Relaxed surfaces of Mn5Pt6Sb5 (I-4)

Miller indices refer to the conventional cell with roughly a = 9.9 Å, c = 6.3 Å. A slab's termination, or an adsorbate's site, needn't be the most stable one. Unless it was free, the lattice is the bulk crystal's, which may come from another functional.

A (312) slab (25 Mn, 30 Pt and 25 Sb atoms, net moment 110.9 μB), relaxed in r2SCAN with the first 16 atoms held:
80
Lattice="7.6204 0 0 2.0977 18.1117 0 0 0 23.449" pbc="T T F"
Sb 6.072 7.266 11.61
Mn 8.61 9.127 11.625
Pt 8.303 17.253 11.633
Sb 3.716 0.221 11.739
Mn 6.24 1.903 11.719
Pt 3.679 2.939 11.67
Pt 1.049 6.431 11.719
Sb 3.478 10.958 11.719
Mn 6.035 12.696 11.703
Pt 3.549 13.67 11.747
Sb 8.591 14.532 11.688
Pt 5.908 15.486 11.719
Sb 1.056 3.703 11.839
Mn 3.618 5.607 11.769
Pt 6.003 9.971 11.826
Mn 3.271 16.403 11.779
Sb 1.146 3.609 7.016
Sb 3.602 10.73 7.104
Sb 8.501 14.452 7.078
Sb 6.142 7.217 7.171
Sb 5.807 18.054 7.164
Mn 3.614 5.397 7.257
Mn 8.655 8.978 7.288
Pt 8.555 11.691 7.346
Mn 5.971 12.568 7.309
Pt 3.319 13.39 7.373
Mn 3.33 16.192 7.394
Pt 8.408 17.156 7.421
Mn 6.168 1.692 7.454
Pt 3.702 2.654 7.47
Pt 1.056 6.298 7.504
Pt 6.197 9.91 7.467
Sb 4.708 14.423 9.349
Pt 2.299 4.368 9.434
Pt 4.789 6.321 9.426
Mn 7.154 16.266 9.415
Mn 2.484 1.673 9.505
Pt 7.611 2.686 9.515
Sb 5.09 3.63 9.466
Mn 7.36 5.452 9.546
Sb 2.323 7.383 9.496
Mn 4.796 9.061 9.5
Pt 2.288 10.072 9.467
Pt 7.298 13.591 9.462
Sb 2.097 18.107 9.496
Sb 7.304 10.889 9.639
Mn 2.204 12.738 9.596
Pt 4.639 17.134 9.574
Sb 7.45 0.114 13.828
Mn 2.334 1.949 13.804
Mn 7.395 5.488 13.925
Sb 2.348 7.363 13.908
Pt 2.084 10.064 13.887
Mn 2.076 12.779 13.893
Pt 7.163 13.861 13.873
Pt 7.383 2.829 14.029
Sb 4.883 3.763 13.962
Pt 4.905 6.463 13.988
Pt 7.132 8.283 13.996
Mn 4.59 9.21 13.995
Sb 7.24 11.15 13.964
Mn 7.046 16.508 13.999
Pt 4.502 17.399 13.978
Sb 4.561 14.669 14.079
Pt 3.452 2.77 15.948
Mn 3.444 5.491 16.006
Pt 0.959 6.536 15.954
Pt 5.906 10.172 15.987
Mn 5.785 12.81 16.033
Pt 3.177 13.658 16.024
Pt 8.375 17.354 16.031
Pt 1.05 1.056 16.08
Mn 6.049 1.899 16.14
Mn 3.188 16.392 16.143
Mn 8.5 9.261 16.153
Sb 3.668 0.098 16.326
Sb 3.308 10.967 16.283
Sb 8.293 14.629 16.281
Sb 0.996 3.811 16.376
Sb 6.033 7.448 16.433

A (101) slab (10 Mn, 12 Pt and 10 Sb atoms, net moment 44.1 μB), relaxed in r2SCAN with the first 13 atoms held:
32
Lattice="7.6204 0 0 1.3807 7.4942 0 0 0 24.8205" pbc="T T F"
Pt 5.096 0.537 10.414
Sb 5.183 5.648 10.615
Pt 3.81 3.172 10.929
Mn 2.489 0.734 11.259
Pt 2.56 5.838 11.374
Sb 1.127 3.571 11.797
Mn 7.62 6.345 12.279
Pt 6.169 4.009 12.541
Sb 5.026 1.552 12.931
Mn 3.683 4.405 13.432
Pt 2.43 2.023 13.63
Sb 2.524 7.114 13.775
Mn 7.48 2.436 14.344
Sb 7.63 3.749 7.447
Pt 8.721 6.078 7.477
Mn 6.314 6.609 8.118
Sb 3.814 1.85 8.278
Pt 5.215 4.181 8.432
Mn 2.624 4.662 8.956
Pt 1.395 2.369 9.409
Sb 0.021 0.04 9.607
Mn 6.48 2.747 10.136
Pt 6.245 0.055 14.743
Sb 6.303 5.288 14.957
Mn 3.771 0.624 15.731
Pt 3.804 5.752 15.737
Sb 2.539 3.271 16.109
Pt 1.131 0.827 16.241
Mn 1.26 5.974 16.516
Pt 7.568 3.613 16.574
Mn 5.007 3.736 17.045
Sb 6.31 1.25 17.302
